Relaxed structures from a DFT study of atomic O adsorbed on bare GaP(110)

They can include metastable forms and reference structures, such as a clean host or a free molecule. Learned potentials proposed many of the starting structures, and made any amorphous part.

A slab (Ga30OP30), relaxed in r2SCAN+rVV10 with the first 24 atoms held:
61
Lattice="11.5331 0 0 0 10.8735 0 0 0 25" pbc="T T F"
P 1.923 1.507 5
P 5.767 1.509 5
P 9.61 1.507 5
P 1.922 6.945 5.001
P 5.767 6.945 5
P 9.611 6.945 5.001
Ga 0 0.376 5.609
Ga 3.845 0.375 5.609
Ga 7.688 0.375 5.609
Ga 0 5.812 5.609
Ga 3.845 5.813 5.609
Ga 7.689 5.813 5.609
Ga 1.923 2.694 7.054
Ga 5.767 2.695 7.055
Ga 9.611 2.694 7.054
P 0 4.058 7.123
P 3.844 4.06 7.124
P 7.689 4.06 7.124
Ga 1.922 8.131 7.055
Ga 5.767 8.131 7.055
Ga 9.611 8.131 7.055
P 0 9.496 7.125
P 3.844 9.496 7.125
P 7.689 9.496 7.125
Ga 0 0.005 9.031
Ga 3.878 0.014 9.024
Ga 7.655 0.014 9.024
P 1.941 1.35 9.009
P 9.592 1.349 9.009
P 5.766 6.811 9.043
P 5.767 1.429 9.058
Ga 0 5.418 9.096
Ga 3.841 5.437 9.055
Ga 7.692 5.437 9.055
P 1.917 6.817 9.062
P 9.616 6.817 9.062
P 0 3.903 10.942
P 3.87 9.526 10.935
P 7.663 9.526 10.936
Ga 1.95 2.616 10.994
Ga 9.583 2.616 10.993
P 3.814 4.077 10.995
P 7.72 4.077 10.995
Ga 5.767 8.132 11.022
Ga 1.942 8.194 11.008
Ga 9.591 8.195 11.008
P 0 9.524 10.955
Ga 5.767 2.74 11.075
O 11.531 4.529 12.412
Ga -0.001 0.389 12.493
Ga 3.85 0.374 12.485
Ga 7.683 0.374 12.485
Ga 3.821 5.842 12.513
Ga 7.713 5.842 12.515
Ga -0.001 6.286 12.897
P 1.935 1.503 13.095
P 5.767 1.513 13.104
P 9.598 1.504 13.094
P 5.767 6.96 13.085
P 2.065 7.22 13.165
P 9.468 7.221 13.166
